Relaxed structures: R-3m GaGeTe(0001) on P-3m1 Tm2O2S(0001)

7 cells of GaGeTe(0001) on 9 of Tm2O2S(0001), with [1-540] along [11-20]; the film is strained by +3.6% and +3.6% in the plane and −2.0% along its normal. The learned potential PET-MAD placed the film on the substrate, for up to three pairs of terminations. DFT then relaxed up to 6 Å on each side of the interface, with the rest of the substrate held and the rest of the film rigid, and the same atoms of each slab alone.

The interface (28 Ga, 28 Ge, 54 O, 27 S, 28 Te and 54 Tm atoms), relaxed in r2SCAN+rVV10:
219
Lattice="11.1163 0 0 -5.5582 9.627 0 0 0 56" pbc="T T F"
O 0 2.14 7.602
O 3.705 2.14 7.602
O 7.41 2.14 7.602
O -1.853 5.349 7.602
O 1.852 5.349 7.602
O 5.558 5.349 7.602
O -3.706 8.558 7.602
O 0 8.558 7.602
O 3.705 8.558 7.602
Tm 1.851 1.07 8.224
Tm 5.557 1.07 8.224
Tm 9.262 1.07 8.224
Tm -0.002 4.279 8.224
Tm 3.704 4.279 8.224
Tm 7.409 4.279 8.224
Tm -1.854 7.488 8.224
Tm 1.851 7.488 8.224
Tm 5.557 7.488 8.224
S -0.001 0.001 10.123
S 3.704 0.001 10.123
S 7.41 0.001 10.123
S -1.854 3.21 10.123
S 1.852 3.21 10.123
S 5.557 3.21 10.123
S -3.707 6.419 10.123
S -0.001 6.419 10.123
S 3.704 6.419 10.123
Tm -0.002 2.139 12.012
Tm 3.703 2.139 12.012
Tm 7.409 2.139 12.012
Tm -1.855 5.348 12.012
Tm 1.85 5.348 12.012
Tm 5.556 5.348 12.012
Tm -3.708 8.557 12.012
Tm -0.002 8.557 12.012
Tm 3.703 8.557 12.012
O 1.853 1.07 12.632
O 5.558 1.07 12.632
O 9.264 1.07 12.632
O 0 4.279 12.632
O 3.705 4.279 12.632
O 7.411 4.279 12.632
O -1.853 7.488 12.632
O 1.853 7.488 12.632
O 5.558 7.488 12.632
O 0 2.139 14.305
O 3.705 2.139 14.305
O 7.411 2.139 14.305
O -1.853 5.348 14.305
O 1.853 5.348 14.305
O 5.558 5.348 14.305
O -3.705 8.557 14.305
O 0 8.557 14.305
O 3.705 8.557 14.305
Tm 1.853 1.07 14.87
Tm 5.558 1.07 14.87
Tm 9.264 1.07 14.87
Tm 0 4.279 14.87
Tm 3.705 4.279 14.87
Tm 7.411 4.279 14.87
Tm -1.853 7.488 14.87
Tm 1.853 7.488 14.87
Tm 5.558 7.488 14.87
S 0 0 16.706
S 3.705 0 16.706
S 7.411 0 16.706
S -1.853 3.209 16.706
S 1.853 3.209 16.706
S 5.558 3.209 16.706
S -3.705 6.418 16.706
S 0 6.418 16.706
S 3.705 6.418 16.706
Tm 0 2.139 18.541
Tm 3.705 2.139 18.541
Tm 7.411 2.139 18.541
Tm -1.853 5.348 18.541
Tm 1.853 5.348 18.541
Tm 5.558 5.348 18.541
Tm -3.705 8.557 18.541
Tm 0 8.557 18.541
Tm 3.705 8.557 18.541
O 1.853 1.07 19.106
O 5.558 1.07 19.106
O 9.264 1.07 19.106
O 0 4.279 19.106
O 3.705 4.279 19.106
O 7.411 4.279 19.106
O -1.853 7.488 19.106
O 1.853 7.488 19.106
O 5.558 7.488 19.106
O -0.002 2.14 20.777
O 3.705 2.139 20.777
O 7.412 2.139 20.777
O -1.853 5.347 20.777
O 1.85 5.348 20.778
O 5.56 5.347 20.778
O -3.705 8.558 20.777
O 0 8.558 20.777
O 3.706 8.56 20.777
Tm 1.851 1.071 21.341
Tm 5.56 1.07 21.34
Tm 9.264 1.072 21.345
Tm -0.002 4.278 21.344
Tm 3.705 4.278 21.341
Tm 7.412 4.277 21.344
Tm -1.853 7.486 21.339
Tm 1.853 7.489 21.341
Tm 5.558 7.488 21.341
S 0.006 0.007 23.185
S 3.705 -0.001 23.18
S 7.414 0.006 23.185
S 1.842 3.208 23.181
S 5.56 3.198 23.18
S 9.262 3.208 23.199
S -3.699 6.413 23.18
S -0.009 6.422 23.181
S 3.706 6.421 23.167
Tm 3.696 2.136 25.007
Tm 5.553 5.333 24.992
Tm -1.865 5.351 25.046
Tm 1.843 5.364 24.995
Tm -3.697 8.555 25.012
Tm 0.001 8.562 25.013
Tm 3.726 8.559 25.009
Tm 7.41 2.125 25.054
Tm 0.004 2.15 25.057
O 1.853 1.067 25.612
O 5.541 1.066 25.611
O 9.283 1.062 25.623
O -0.005 4.31 25.614
O 3.678 4.283 25.564
O 7.389 4.259 25.611
O -1.847 7.493 25.612
O 1.874 7.51 25.578
O 5.579 7.46 25.576
Te 3.522 -0.001 28.798
Te 7.478 1.39 28.78
Te 0.345 2.727 28.781
Te 4.333 4.125 28.832
Te -2.81 5.519 28.787
Te 1.121 6.867 28.819
Te 5.092 8.269 28.815
Ga 1.141 0.462 29.997
Ga 5.113 1.828 30
Ga 9.078 3.211 29.975
Ga 1.928 4.577 29.988
Ga 5.911 5.97 29.991
Ga -1.251 7.338 30.006
Ga 2.715 8.716 29.989
Ge 1.139 0.458 32.427
Ge 5.107 1.83 32.429
Ge 9.078 3.209 32.415
Ge 1.929 4.579 32.423
Ge 5.906 5.963 32.425
Ge -1.247 7.337 32.433
Ge 2.718 8.714 32.423
Ge 9.867 0.913 33.166
Ge 2.721 2.288 33.166
Ge 6.691 3.664 33.166
Ge -0.455 5.039 33.166
Ge 3.515 6.414 33.166
Ge -3.631 7.79 33.166
Ge 0.339 9.165 33.166
Ga 9.869 0.922 35.598
Ga 2.723 2.297 35.598
Ga 6.693 3.673 35.598
Ga -0.453 5.048 35.598
Ga 3.517 6.423 35.598
Ga -3.629 7.798 35.598
Ga 0.341 9.174 35.598
Te 3.516 0.006 36.789
Te 7.486 1.381 36.789
Te 0.34 2.757 36.789
Te 4.31 4.132 36.789
Te -2.836 5.507 36.789
Te 1.134 6.883 36.789
Te 5.104 8.258 36.789
Te 9.867 0.906 40.303
Te 2.721 2.281 40.303
Te 6.691 3.656 40.303
Te -0.455 5.032 40.303
Te 3.515 6.407 40.303
Te -3.631 7.782 40.303
Te 0.339 9.157 40.303
Ga 7.485 1.365 41.498
Ga 0.339 2.74 41.498
Ga 4.309 4.115 41.498
Ga -2.837 5.491 41.498
Ga 1.133 6.866 41.498
Ga 5.103 8.241 41.498
Ga -2.043 9.617 41.498
Ge 7.486 1.371 43.93
Ge 0.339 2.746 43.93
Ge 4.309 4.122 43.93
Ge -2.837 5.497 43.93
Ge 1.133 6.872 43.93
Ge 5.104 8.248 43.93
Ge -2.043 9.623 43.93
Ge 1.134 0.455 44.679
Ge 5.104 1.83 44.679
Ge 9.074 3.205 44.679
Ge 1.928 4.581 44.679
Ge 5.898 5.956 44.679
Ge -1.249 7.331 44.679
Ge 2.722 8.707 44.679
Ga 1.134 0.461 47.11
Ga 5.104 1.836 47.11
Ga 9.074 3.211 47.11
Ga 1.928 4.586 47.11
Ga 5.898 5.962 47.11
Ga -1.248 7.337 47.11
Ga 2.722 8.712 47.11
Te 9.868 0.92 48.291
Te 2.722 2.296 48.291
Te 6.692 3.671 48.291
Te -0.455 5.046 48.291
Te 3.516 6.422 48.291
Te -3.631 7.797 48.291
Te 0.339 9.172 48.291

The strained slab of R-3m GaGeTe(0001) alone (28 Ga, 28 Ge and 28 Te atoms), relaxed in r2SCAN+rVV10:
84
Lattice="11.1163 0 0 -5.5582 9.627 0 0 0 33.6" pbc="T T F"
Te 3.518 0 7.056
Te 7.488 1.375 7.056
Te 0.342 2.75 7.056
Te 4.312 4.126 7.056
Te -2.834 5.501 7.056
Te 1.136 6.876 7.056
Te 5.106 8.252 7.056
Ga 1.136 0.458 8.239
Ga 5.106 1.834 8.239
Ga 9.076 3.209 8.239
Ga 1.93 4.584 8.239
Ga 5.9 5.96 8.239
Ga -1.246 7.335 8.239
Ga 2.724 8.71 8.239
Ge 1.132 0.457 10.67
Ge 5.103 1.832 10.67
Ge 9.073 3.207 10.67
Ge 1.927 4.582 10.67
Ge 5.897 5.958 10.67
Ge -1.25 7.333 10.67
Ge 2.721 8.708 10.67
Ge 9.866 0.915 11.418
Ge 2.72 2.29 11.418
Ge 6.69 3.666 11.418
Ge -0.456 5.041 11.418
Ge 3.514 6.416 11.418
Ge -3.632 7.792 11.418
Ge 0.338 9.167 11.418
Ga 9.869 0.924 13.851
Ga 2.722 2.299 13.851
Ga 6.693 3.675 13.851
Ga -0.454 5.05 13.851
Ga 3.517 6.425 13.851
Ga -3.63 7.8 13.851
Ga 0.34 9.176 13.851
Te 3.515 0.008 15.042
Te 7.485 1.383 15.042
Te 0.339 2.759 15.042
Te 4.309 4.134 15.042
Te -2.837 5.509 15.042
Te 1.133 6.885 15.042
Te 5.103 8.26 15.042
Te 9.866 0.908 18.555
Te 2.72 2.283 18.555
Te 6.69 3.658 18.555
Te -0.456 5.034 18.555
Te 3.514 6.409 18.555
Te -3.632 7.784 18.555
Te 0.338 9.159 18.555
Ga 7.484 1.367 19.751
Ga 0.338 2.742 19.751
Ga 4.308 4.117 19.751
Ga -2.838 5.493 19.751
Ga 1.132 6.868 19.751
Ga 5.102 8.243 19.751
Ga -2.044 9.619 19.751
Ge 7.485 1.373 22.183
Ge 0.339 2.748 22.183
Ge 4.309 4.124 22.183
Ge -2.837 5.499 22.183
Ge 1.133 6.874 22.183
Ge 5.103 8.25 22.183
Ge -2.043 9.625 22.183
Ge 1.133 0.457 22.932
Ge 5.103 1.832 22.932
Ge 9.073 3.207 22.932
Ge 1.927 4.583 22.932
Ge 5.897 5.958 22.932
Ge -1.249 7.333 22.932
Ge 2.721 8.709 22.932
Ga 1.133 0.463 25.363
Ga 5.104 1.838 25.363
Ga 9.074 3.213 25.363
Ga 1.927 4.588 25.363
Ga 5.897 5.964 25.363
Ga -1.249 7.339 25.363
Ga 2.721 8.714 25.363
Te 9.867 0.922 26.544
Te 2.721 2.298 26.544
Te 6.691 3.673 26.544
Te -0.455 5.048 26.544
Te 3.515 6.424 26.544
Te -3.631 7.799 26.544
Te 0.339 9.174 26.544
